Relaxed structures: amorphous SiO2/HfO2 with an oxide layer of 50% Ga and 50% Ge

Each slab has the added oxide between SiO2 below and HfO2 above. Learned potentials melted, quenched and relaxed it. DFT then relaxed only its middle, for up to 12 steps.

A slab (Ga4Ge4Hf24O110Si24), relaxed in r2SCAN:
166
Lattice="10.5 0 0 0 10.5 0 0 0 29" pbc="T T F"
O 0.493 5.216 5.156
O 2.573 7.153 5.343
O 10.473 7.84 5.598
O 10.097 2.412 5.759
Si 1.056 6.641 5.781
O 5.292 7.533 5.863
O 3.752 9.564 5.896
O 7.954 8.522 6.009
Si 0.107 3.94 6.148
O 7.368 5.939 6.223
Si 3.743 7.962 6.196
O 5.491 1.182 6.362
Si 6.806 7.455 6.479
O 10.063 10.273 6.486
O 2.925 1.389 6.635
Si 9.496 8.738 6.551
Si 4.159 0.345 6.788
O 8.011 1.134 6.896
Si 9.605 1.288 6.867
O 1.523 3.655 6.852
O 6.892 3.44 7.016
O 9.396 4.462 7.085
Si 7.82 4.749 7.249
Si 6.64 1.864 7.293
O 1.114 6.364 7.373
Si 2.595 2.684 7.525
O 3.906 3.559 7.844
O 3.295 7.754 7.76
O 6.683 7.696 8.091
O 9.544 8.254 8.112
O 5.128 5.672 8.312
O 4.412 10.347 8.324
O 10.08 1.79 8.361
Si 2.109 6.927 8.505
O 7.615 5.301 8.767
O 6.284 1.548 8.858
O 2.072 2.208 8.961
Si 4.027 4.717 8.965
Si 6.416 6.373 8.975
O 2.705 5.626 9.249
Si 5.275 0.483 9.542
O 1.281 7.912 9.487
Si 0.593 2.079 9.571
Si 10.152 8.032 9.582
O 0.109 3.42 10.347
O 9.648 6.67 10.319
O 4.45 4.175 10.422
O 6.226 10.022 10.45
O 9.67 9.26 10.525
O 4.181 1.088 10.589
O 6.267 6.611 10.558
O 0.755 0.919 10.682
O 2.332 3.626 11.659
Si 0.742 3.748 11.818
Si 6.673 0.064 11.934
O 7.142 1.61 11.911
Si 9.611 6.364 11.922
Si 3.884 4.073 11.956
Si 6.543 6.066 12.069
Si 9.458 9.282 12.139
Si 4.033 1.069 12.198
Si 0.933 0.991 12.291
O 0.159 5.18 12.293
O 6.003 4.544 12.35
O 8.126 5.937 12.377
O 7.895 9.627 12.467
O 9.912 7.802 12.647
O 2.519 0.743 12.671
O 4.471 2.621 12.684
O 5.22 0.095 12.787
O 0.401 2.456 12.787
O 10.477 10.318 12.88
Ga 6.476 2.893 12.99
O 3.586 5.264 12.986
O 5.788 7.133 13.028
Ga 4.161 6.765 13.744
O 2.625 7.606 14.363
O 6.967 2.71 14.697
O 10.225 6.448 14.94
Ge 1.187 7.254 15.29
O 9.562 3.776 15.415
O 4.979 6.864 15.522
O 9.077 0.917 15.619
O 7.915 8.594 15.598
Ge 8.403 2.529 15.677
Ga 6.777 7.309 16.016
Ga 9.296 5.402 16.144
O 0.755 8.78 16.126
O 2.104 6.049 16.439
O 7.435 5.641 16.485
Hf 9.284 9.66 16.47
Ge 3.661 6.93 16.694
O 3.261 8.445 17.346
O 7.849 2.74 17.36
O 10.048 5.873 17.769
O 6.501 7.544 17.909
O 0.089 0.232 18.093
O 2.64 3.419 18.139
O 4.312 6.06 18.082
O 9.707 8.418 18.089
O 7.882 10.293 18.09
O 2.609 0.225 18.196
Hf 1.459 8.976 18.242
O 0.092 3.357 18.304
O 5.554 3.477 18.317
Hf 1.351 5.059 18.395
Hf 6.369 5.321 18.368
O 5.504 10.395 18.382
Hf 6.65 1.652 18.526
Hf 1.44 1.806 18.688
O 1.576 7.028 18.943
Ge 6.622 8.99 18.906
O 8.041 5.193 19.437
Hf 9.569 7.048 19.544
Hf 4.006 3.524 19.74
Hf 9.323 10.358 19.704
Hf 3.938 0.018 19.757
Hf 9.249 3.519 19.753
O 8.105 1.761 19.86
Hf 3.562 6.972 19.89
O 8.008 8.631 20.014
O 2.792 8.884 19.994
O 2.851 1.81 20.134
O 2.72 5.116 20.051
O 5.315 8.647 20.148
O 0.108 1.678 20.241
O 5.363 1.754 20.18
O 0.054 5.191 20.192
O 5.336 5.337 20.194
O 0.151 8.835 20.238
O 9.463 3.492 21.85
O 4.211 3.498 21.86
O 4.21 6.994 21.86
O 9.46 6.991 21.851
O 4.211 10.494 21.858
O 9.461 10.491 21.854
O 6.741 3.49 22.045
O 6.741 10.49 22.044
O 1.492 3.489 22.054
O 1.491 6.992 22.055
O 6.738 6.988 22.052
O 1.491 10.491 22.057
Hf 0.378 1.74 22.339
Hf 5.626 1.74 22.335
Hf 0.379 5.24 22.336
Hf 5.624 5.238 22.343
Hf 0.377 8.74 22.339
Hf 5.626 8.74 22.338
Hf 2.963 3.49 23.446
Hf 8.214 3.488 23.435
Hf 2.963 6.99 23.447
Hf 8.215 6.987 23.437
Hf 2.965 10.49 23.445
Hf 8.212 10.488 23.436
O 4.261 1.744 23.812
O 9.509 1.743 23.81
O 4.261 5.241 23.822
O 9.51 5.238 23.807
O 4.263 8.743 23.816
O 9.51 8.737 23.81
O 1.818 1.741 23.871
O 7.068 1.738 23.859
O 1.818 5.241 23.866
O 7.069 5.236 23.865
O 1.819 8.741 23.87
O 7.069 8.741 23.86

A slab (Ga4Ge4Hf24O110Si24), relaxed in r2SCAN:
166
Lattice="10.5 0 0 0 10.5 0 0 0 29" pbc="T T F"
O 1.396 0.926 5.257
O 4.021 1.155 5.299
O 2.792 8.955 5.304
O 6.609 2.054 5.453
O 0.823 3.657 5.563
Si 2.76 0.124 5.718
O 9.337 1.757 5.705
O 4.731 3.863 5.828
O 4.261 6.503 5.754
Si 0.438 2.083 5.947
Si 5.057 2.26 5.985
Si 2.963 7.455 6.135
O 1.676 6.366 6.152
O 9.622 5.495 6.364
Si 7.914 2.068 6.458
Si 0.707 5.04 6.501
Si 5.08 5.308 6.553
O 6.716 5.609 6.565
Si 8.201 5.135 7.134
O 8.079 3.522 7.162
O 2.84 0.066 7.337
O 0.707 1.94 7.53
O 7.493 1.018 7.649
O 5.08 1.998 7.598
O 3.342 8.028 7.612
O 5.368 9.921 7.912
O 1.086 4.467 8.014
O 4.499 5.243 8.082
Si 3.788 9.513 8.105
Si 6.01 0.874 8.327
O 8.447 5.785 8.591
Si 0.792 3.009 8.732
O 2.494 2.939 9.238
Ge 3.722 4.117 9.164
O 3.443 9.312 9.705
O 5.963 1.293 9.855
O 10.435 3.142 10.031
Si 8.074 6.143 10.129
O 6.481 6.523 10.147
O 3.814 6.681 10.066
O 1.38 7.633 10.313
O 9.153 7.285 10.432
O 4.769 4.344 10.496
Si 2.943 7.998 10.585
Si 5.105 5.989 10.79
O 8.213 4.948 11.169
Si 10.495 7.773 11.198
O 0.152 1.153 11.524
Si 5.958 1.553 11.487
O 10.267 9.302 11.496
Si 0.278 2.724 11.636
O 6.847 2.88 11.808
O 4.385 1.612 11.987
O 6.679 0.276 12.114
O 1.713 3.246 12.092
O 3.322 8.007 12.164
Si 8.034 3.841 12.338
O 2.163 10.27 12.282
O 5.043 6.154 12.367
Si 0.551 10.368 12.429
O 9.502 3.19 12.487
O 0.127 6.977 12.573
Ga 3.252 2.95 12.972
O 2.38 5.784 13.126
Ga 3.65 0.1 13.187
Si 3.732 6.731 13.163
O 4.532 3.899 13.74
O 5.008 9.626 13.729
Si 6.421 10.436 13.727
O 7.73 4.462 13.804
Si 0.972 6.339 13.793
O 0.101 10.318 13.962
O 7.672 9.568 14.18
O 10.45 5.216 14.35
O 3.329 1.518 14.437
O 6.259 1.367 14.467
O 4.097 7.018 14.683
Ga 5.299 2.808 14.946
O 1.409 7.384 14.949
Ge 8.84 5.112 15.013
Ga 9.148 10.184 15.024
O 1.04 2.232 15.231
O 8.048 6.55 15.557
Si 2.388 1.487 15.857
Ge 2.833 6.855 15.927
O 8.944 1.215 15.976
Ge 10.127 2.387 16.226
O 9.209 3.954 16.292
O 9.105 8.897 16.345
O 5.792 3.561 16.446
O 2.429 5.244 16.379
Si 7.789 7.907 16.418
O 6.317 8.569 16.415
O 2.247 10.486 16.373
O 3.044 2.525 16.905
O 3.32 7.878 17.221
O 0.311 2.674 17.853
Hf 2.321 4.101 18.047
O 7.932 7.717 18.06
O 0.599 8.033 18.181
Hf 2.212 9.354 18.162
O 0.464 0.048 18.278
O 7.721 2.704 18.345
Hf 6.034 3.963 18.296
O 7.638 5.226 18.264
Hf 5.883 9.265 18.257
O 4.164 10.297 18.291
O 7.587 10.339 18.338
O 4.159 4.941 18.384
O 0.542 5.177 18.385
Hf 9.43 9.185 18.577
Hf 9.301 4.008 18.659
O 5.556 2.43 19.532
O 2.413 2.467 19.527
O 5.707 7.684 19.454
Hf 0.625 1.398 19.744
Hf 0.71 6.683 19.741
O 2.544 7.751 19.741
Hf 4.034 1.175 19.797
Hf 7.593 1.292 19.756
Hf 4.063 6.41 19.798
Hf 7.609 6.572 19.774
O 9.474 2.547 20.078
O 9.375 7.782 20.06
O 9.318 0.013 20.221
O 2.341 5.229 20.19
O 5.93 5.254 20.243
O 2.282 10.453 20.156
O 5.865 10.477 20.238
O 9.267 5.268 20.253
O 0.595 1.134 21.874
O 4.105 1.134 21.876
O 7.595 1.134 21.877
O 0.599 6.385 21.874
O 4.103 6.383 21.875
O 7.597 6.384 21.875
O 0.599 3.854 22.063
O 4.101 3.853 22.065
O 7.603 3.854 22.067
O 0.595 9.105 22.078
O 4.099 9.104 22.075
O 7.593 9.103 22.076
Hf 2.351 4.968 22.352
Hf 5.852 4.971 22.352
Hf 9.351 4.969 22.354
Hf 2.347 10.216 22.359
Hf 5.847 10.221 22.364
Hf 9.344 10.217 22.361
Hf 0.597 2.381 23.457
Hf 4.099 2.382 23.459
Hf 7.599 2.383 23.461
Hf 0.596 7.628 23.464
Hf 4.098 7.629 23.464
Hf 7.594 7.628 23.465
O 2.347 1.082 23.831
O 5.848 1.086 23.84
O 9.345 1.083 23.833
O 2.347 6.329 23.83
O 5.848 6.331 23.834
O 9.348 6.331 23.832
O 2.348 3.524 23.877
O 5.85 3.528 23.878
O 9.352 3.526 23.883
O 2.347 8.772 23.886
O 5.844 8.775 23.893
O 9.343 8.772 23.888

A slab (Ga4Ge4Hf24O110Si24), relaxed in r2SCAN:
166
Lattice="10.5 0 0 0 10.5 0 0 0 29" pbc="T T F"
O 1.267 0.123 5.463
O 2.345 2.781 5.635
O 0.49 7.967 5.567
O 6.557 0.323 5.657
O 9.202 10.196 5.704
O 3.813 0.568 5.775
O 9.549 5.747 5.955
Si 0.176 9.542 6.035
Si 2.338 1.19 6.092
O 1.743 5.409 6.12
O 5.148 8.707 6.064
O 7.135 4.186 6.281
O 4.388 4.452 6.348
Si 5.132 10.328 6.32
Si 0.481 6.482 6.353
O 7.004 6.656 6.376
Si 2.765 4.144 6.49
Si 7.849 10.387 6.588
Si 8.097 5.47 6.656
Si 6.256 7.944 6.995
Si 5.749 4.013 7.171
O 7.51 8.94 7.259
O 0.181 9.492 7.649
O 1.971 1.234 7.676
O 5.652 2.505 7.725
O 7.8 0.941 7.849
O 5.297 0.058 7.946
O 0.517 6.892 7.927
O 2.685 3.723 8.06
O 8.501 5.274 8.232
O 5.387 7.601 8.326
Si 6.307 1.23 8.497
O 5.978 4.854 8.562
Si 0.326 8.301 8.717
Si 2.272 2.344 8.805
Si 7.337 5.197 9.386
O 9.433 8.307 9.544
O 3.456 1.868 9.817
O 0.977 2.217 9.758
Si 5.616 7.297 9.877
O 1.474 8.577 9.87
O 6.439 1.822 9.966
O 9.043 2.235 10.044
O 7.088 6.645 10.067
O 7.486 10.008 10.375
O 4.506 6.297 10.51
O 7.506 4.157 10.604
Si 10.343 1.588 10.715
Si 7.647 2.551 10.749
Si 8.899 9.251 10.747
O 5.431 8.628 10.759
O 10.027 10.479 10.872
Si 3.514 1.222 11.311
Si 6.142 9.947 11.326
O 4.942 0.513 11.44
Si 1.866 8.956 11.415
O 2.395 0.012 11.51
O 2.964 7.885 11.932
Si 3.962 6.633 11.992
O 8.611 8.277 11.997
O 7.668 1.995 12.234
O 0.214 2.209 12.186
O 3.374 2.468 12.373
O 0.687 8.648 12.532
O 3.261 5.295 12.573
O 6.728 9.957 12.827
O 5.223 7.1 12.941
Ga 8.108 7.309 13.4
Ge 3.604 3.831 13.452
O 8.166 5.517 13.464
Ge 7.489 0.832 13.646
Ge 10.359 1.864 13.845
O 9.199 0.583 13.995
Si 0.55 8.075 14.04
O 0.965 6.504 14.239
O 5.111 4.111 14.36
Si 5.279 7.714 14.438
O 7.197 2.392 14.537
Ga 8.036 4.06 14.459
O 9.881 3.468 14.623
O 4.34 9.038 14.631
O 2.298 3.795 14.711
O 9.492 8.08 14.674
O 1.183 1.32 14.781
O 4.301 1.496 14.795
O 6.887 7.7 14.841
O 1.464 8.999 14.976
O 6.819 10.498 15.137
Hf 0.706 4.991 15.399
O 4.513 6.662 15.391
Ga 5.665 2.41 15.54
Hf 2.717 1.86 15.831
Ge 2.998 9.038 15.765
O 7.17 4.186 16.195
Hf 5.347 5.171 16.246
O 9.427 5.771 16.284
Hf 8.643 7.688 16.556
O 4.316 3.384 16.67
Si 6.557 10.391 16.66
O 2.917 0.034 16.763
O 6.315 1.464 17.203
O 1.588 5.256 17.198
O 2.898 8.064 17.194
O 5.341 9.519 17.343
O 7.731 9.467 17.406
O 6.942 6.387 17.462
O 2.016 2.505 17.665
O 10.117 8.217 17.799
Hf 8.449 4.623 17.875
O 4.394 5.541 18.025
O 9.755 3.198 18.107
Ga 3.182 3.987 18.179
Hf 3.463 9.394 18.596
O 9.566 5.838 18.974
Hf 0.956 6.022 18.977
O 9.959 0.641 19.09
Hf 0.636 2.239 19.074
Hf 5.767 2.078 19.195
Hf 5.844 6.228 19.219
Hf 6.416 9.379 19.197
Hf 0.278 9.436 19.273
O 1.945 0.154 19.431
O 4.727 0.366 19.354
O 4.355 3.33 19.409
O 7.064 4.23 19.365
O 4.789 7.985 19.36
O 1.766 4.217 19.62
O 1.806 7.806 19.614
O 7.261 0.631 19.741
O 7.335 7.653 19.715
O 0.778 2.362 21.296
O 6.024 2.368 21.301
O 0.769 5.866 21.3
O 6.021 5.862 21.286
O 0.771 9.357 21.301
O 6.024 9.358 21.294
O 3.302 2.361 21.495
O 8.55 2.365 21.489
O 3.295 5.862 21.488
O 8.548 5.865 21.498
O 3.299 9.36 21.489
O 8.55 9.366 21.502
Hf 2.187 0.611 21.781
Hf 7.437 0.615 21.785
Hf 2.185 4.111 21.779
Hf 7.434 4.115 21.78
Hf 2.181 7.612 21.783
Hf 7.436 7.614 21.78
Hf 4.77 2.362 22.884
Hf 10.021 2.364 22.878
Hf 4.772 5.861 22.871
Hf 10.019 5.863 22.887
Hf 4.77 9.359 22.877
Hf 10.022 9.363 22.889
O 6.063 7.608 23.247
O 0.815 0.613 23.251
O 3.624 0.61 23.308
O 6.063 0.611 23.252
O 8.875 0.62 23.313
O 0.814 4.115 23.251
O 3.623 4.113 23.305
O 6.064 4.118 23.252
O 8.873 4.112 23.308
O 0.813 7.614 23.261
O 3.623 7.612 23.304
O 8.872 7.615 23.314

A slab (Ga4Ge4Hf24O110Si24), relaxed in r2SCAN:
166
Lattice="10.5 0 0 0 10.5 0 0 0 29" pbc="T T F"
O 7.506 3.908 5.219
O 5.923 6.235 5.409
O 10.264 2.8 5.496
Si 8.931 3.667 6.005
Si 6.281 4.722 5.98
O 3.517 6.931 6.038
O 1.143 0.468 6.127
O 2.437 2.69 6.133
O 4.933 3.802 6.052
O 5.306 8.948 6.051
O 4.754 1.205 6.344
O 9.44 5.187 6.315
Si 5.055 7.336 6.274
Si 0.943 2.064 6.412
O 1.452 8.335 6.533
Si 3.985 2.627 6.681
O 1.377 5.684 6.857
Si 2.263 7.018 7.041
Si 4.836 10.209 7.009
Si 1.723 9.815 7.111
O 8.547 2.899 7.388
O 3.308 9.922 7.436
O 6.855 5.044 7.469
Si 10.419 5.594 7.536
O 5.298 7.05 7.861
O 0.447 2.175 7.981
O 3.798 2.827 8.286
O 10.167 6.987 8.313
O 5.816 10.239 8.315
Si 6.586 6.3 8.454
O 7.691 7.498 8.519
O 1.031 9.946 8.533
Si 9.658 3 8.566
O 2.628 7.058 8.621
O 10.247 4.505 8.719
Si 9.071 7.602 9.346
O 3.904 9.063 9.837
O 9.572 9.07 9.839
Si 5.118 10.178 9.8
Si 3.724 2.479 9.871
O 9.233 2.429 10.011
O 6.183 6.08 10
Si 2.994 7.717 10.03
Si 0.645 9.434 10.007
O 4.818 1.274 10.082
O 3.769 3.964 10.479
O 1.512 8.158 10.53
O 2.505 1.817 10.729
O 8.861 6.8 10.721
O 7.692 4.314 10.768
O 3.594 6.6 11.027
O 5.972 9.716 11.102
O 0.954 10.448 11.213
Si 8.711 3.213 11.325
Si 6.698 5.423 11.365
Si 3.834 5.098 11.637
Si 2.273 0.66 11.839
O 9.964 3.897 12.108
O 5.374 4.905 12.115
O 3.663 10.319 12.248
O 7.753 2.369 12.283
Ga 8.884 7.41 12.404
Si 5.249 9.997 12.542
O 7.365 6.154 12.725
O 2.828 4.815 12.843
O 10.223 6.442 13.131
O 8.359 9.023 13.085
O 6.104 0.667 13.284
O 1.779 1.121 13.301
Si 10.073 4.882 13.386
O 5.515 8.729 13.596
Si 7.081 1.93 13.692
O 8.703 4.586 14.302
Ge 7.126 8.886 14.322
O 6.109 2.981 14.493
O 8.386 1.52 14.605
O 0.605 4.382 14.552
Ga 2.399 4.916 14.568
Ge 7.13 5.563 14.557
O 5.436 5.933 14.731
Ge 2.308 0.5 14.847
O 7.787 7.289 14.989
O 3.944 0.933 15.174
O 2.182 9.363 15.342
O 0.928 1.553 15.648
O 3.036 3.412 15.604
O 2.85 6.325 15.648
Ga 4.804 2.436 15.699
O 7.372 9.806 15.807
O 10.016 9.251 16.015
Hf 9.258 0.687 16.115
O 7.394 4.806 16.192
O 10.096 6.385 16.193
Ge 9.122 7.788 16.207
Ga 4.594 6.254 16.269
Hf 9.513 4.457 16.351
Si 1.838 2.687 16.513
Hf 2.377 8.096 16.879
O 9.184 2.543 17.137
O 1.045 3.975 17.14
O 5.42 2.719 17.42
O 4.295 7.728 17.467
O 2.415 1.643 17.566
O 8.027 7.756 17.572
O 5.159 5.405 17.809
O 5.321 0.042 17.859
O 8.561 0.308 17.982
Hf 6.779 4.226 18.072
O 1.527 6.642 18.1
O 8.715 5.055 18.218
Hf 6.965 9.582 18.19
O 1.981 9.16 18.496
Hf 1.498 4.67 19.102
Hf 5.23 1.447 19.2
Hf 8.973 1.861 19.344
Hf 5.018 6.768 19.348
O 7.082 2.751 19.373
O 0.142 3.043 19.432
Hf 8.526 6.762 19.372
O 9.788 8.3 19.446
Hf 1.754 1.521 19.473
O 2.798 3.278 19.499
O 6.561 8.071 19.471
Hf 1.109 7.825 19.674
O 6.706 5.554 19.805
O 6.814 0.3 19.894
O 10.438 0.536 19.935
O 3.233 5.93 19.917
O 3.478 0.59 19.956
O 10.465 5.838 19.976
O 1.591 6.935 21.542
O 5.089 6.939 21.542
O 8.595 6.936 21.546
O 1.592 1.688 21.558
O 5.093 1.692 21.558
O 8.593 1.687 21.56
O 1.592 4.406 21.743
O 5.094 4.411 21.745
O 8.596 4.406 21.741
O 1.591 9.661 21.75
O 8.591 9.66 21.75
O 5.093 9.664 21.753
Hf 3.342 0.275 22.041
Hf 6.843 0.276 22.043
Hf 10.342 0.275 22.041
Hf 3.342 5.522 22.024
Hf 6.846 5.522 22.022
Hf 10.344 5.523 22.024
Hf 1.593 2.938 23.141
Hf 5.094 2.94 23.14
Hf 8.595 2.94 23.14
Hf 1.591 8.181 23.132
Hf 5.092 8.182 23.132
Hf 8.592 8.184 23.133
O 3.344 1.64 23.516
O 6.844 1.643 23.517
O 10.346 1.641 23.517
O 3.341 6.885 23.5
O 6.841 6.888 23.495
O 10.345 6.886 23.501
O 3.342 4.083 23.557
O 6.846 4.085 23.555
O 10.343 4.085 23.559
O 3.34 9.326 23.561
O 6.843 9.328 23.565
O 10.34 9.328 23.563

A slab (Ga4Ge4Hf24O110Si24), relaxed in r2SCAN:
166
Lattice="10.5 0 0 0 10.5 0 0 0 29" pbc="T T F"
O 0.204 5.249 5.286
O 2.096 7.242 5.42
O 9.776 2.42 5.541
O 10 7.893 5.642
O 7.37 8.236 5.625
O 7.091 1.838 5.687
O 4.869 7.239 5.755
O 8.949 10.359 5.75
Si 0.604 6.722 5.907
Si 10.411 3.842 6.123
Si 8.625 1.405 6.173
Si 8.78 8.806 6.223
O 4.255 3.054 6.291
Si 3.409 7.758 6.264
O 3.461 9.398 6.289
Si 6.324 7.329 6.477
Si 5.748 2.313 6.574
O 1.421 3.504 6.706
O 7.015 5.874 6.666
O 9.135 4.276 7.036
O 5.224 0.851 7.095
Si 2.862 2.906 7.213
Si 3.783 0.12 7.32
O 2.651 1.291 7.282
O 6.499 3.457 7.446
Si 7.624 4.631 7.49
O 0.657 6.54 7.524
O 3.221 7.095 7.742
O 8.755 1.414 7.816
O 6.136 8.044 7.941
O 8.639 8.682 7.872
Si 1.826 6.92 8.566
O 3.176 3.6 8.671
Si 7.291 8.768 8.831
O 3.758 9.966 8.781
O 7.843 4.937 9.054
O 7.026 10.352 9.079
Si 8.158 1.047 9.28
O 0.832 8.007 9.352
O 2.338 5.861 9.688
O 7.458 2.378 9.889
Si 2.548 4.294 9.992
O 8.195 7.996 10.014
O 9.387 0.582 10.206
Si 9.886 7.784 10.233
Si 3.044 10.196 10.242
Si 7.66 3.931 10.334
O 1.476 0.107 10.399
O 1.054 3.867 10.469
O 10.044 6.223 10.611
O 3.852 0.964 10.879
O 3.325 8.76 10.879
O 3.75 3.934 11.149
O 6.357 4.467 11.132
O 9.006 3.975 11.242
Si 10.405 4.787 11.241
O 4.587 6.473 11.151
Si 0.037 10.439 11.162
O 10.174 8.878 11.394
Si 4.96 5.009 11.697
Si 3.772 7.65 11.951
Ge 4.184 1.981 12.225
O 5.898 1.933 12.414
O 0.021 0.657 12.604
O 0.572 5.047 12.685
O 2.508 7.2 12.86
O 4.665 8.341 13.1
O 4.806 4.946 13.276
O 6.947 9.775 13.256
O 3.039 2.298 13.42
Ge 6.778 0.942 13.669
O 8.399 1.651 13.824
Si 9.825 0.858 14.06
O 2.25 10.066 14.177
Ge 0.216 5.347 14.33
Ga 6.219 8.525 14.424
O 6.423 6.717 14.482
Hf 2.992 8.351 14.479
O 9.361 4.22 14.591
Si 5.431 5.477 14.704
Ga 2.378 1.244 14.785
O 0.494 1.819 14.873
O 5.704 1.173 15.004
O 10.256 6.905 14.95
O 9.633 10.088 14.989
O 6.358 4.159 15.084
O 1.294 4.579 15.493
O 4.612 8.859 15.514
Ge 7.952 4.297 15.7
O 4.172 5.739 15.705
O 1.967 7.549 16.04
Ga 0.003 3.187 16.051
O 7.011 9.41 16.071
O 3.315 1.333 16.389
Si 0.376 7.349 16.409
O 8.632 2.857 16.544
Hf 5.232 10.468 16.514
O 8.214 5.703 16.626
Ga 8.762 9.716 16.558
Hf 2.751 5.667 17.14
O 9.989 8.422 17.206
O 0.659 6.251 17.611
O 0.768 3.217 17.729
O 6.317 0.921 17.921
O 6.102 7.178 17.898
O 1.277 0.431 18.016
O 8.925 0.372 18.006
Hf 2.431 1.986 18.135
O 6.356 3.828 18.064
O 3.385 4.043 18.203
Hf 7.83 2.26 18.438
Hf 7.413 5.781 18.447
O 4.409 9.597 18.374
O 3.309 6.811 18.589
O 8.709 4.205 18.939
Hf 4.969 7.641 19.32
Hf 10.451 0.368 19.425
O 3.938 1.848 19.447
O 8.687 6.978 19.355
Hf 5.006 3.721 19.488
Hf 0.05 7.232 19.456
Hf 5.344 0.341 19.619
Hf 10.45 3.71 19.63
O 9.226 1.996 19.839
O 1.22 2.067 20.034
O 5.902 5.588 19.995
O 0.699 9.045 20.018
O 6.407 2.175 20.086
O 0.874 5.493 20.088
O 6.229 9.102 20.141
O 5.045 0.317 21.717
O 10.297 0.318 21.716
O 5.045 3.817 21.718
O 10.296 3.816 21.713
O 5.046 7.316 21.715
O 10.295 7.322 21.715
O 2.324 0.321 21.91
O 7.574 0.315 21.915
O 2.324 3.82 21.912
O 7.572 3.813 21.912
O 2.323 7.322 21.907
O 7.573 7.318 21.913
Hf 1.21 2.07 22.198
Hf 6.458 2.064 22.202
Hf 1.21 5.572 22.195
Hf 6.459 5.566 22.2
Hf 1.207 9.071 22.196
Hf 6.459 9.067 22.201
Hf 3.793 0.318 23.302
Hf 9.047 0.316 23.303
Hf 3.795 3.819 23.303
Hf 9.046 3.815 23.299
Hf 3.793 7.32 23.299
Hf 9.046 7.319 23.301
O 2.648 2.071 23.727
O 5.09 2.067 23.675
O 7.899 2.067 23.729
O 10.341 2.07 23.672
O 2.65 5.572 23.722
O 5.092 5.571 23.675
O 7.901 5.566 23.724
O 10.342 5.571 23.669
O 2.643 9.071 23.726
O 5.084 9.067 23.669
O 7.895 9.067 23.734
O 10.337 9.071 23.671
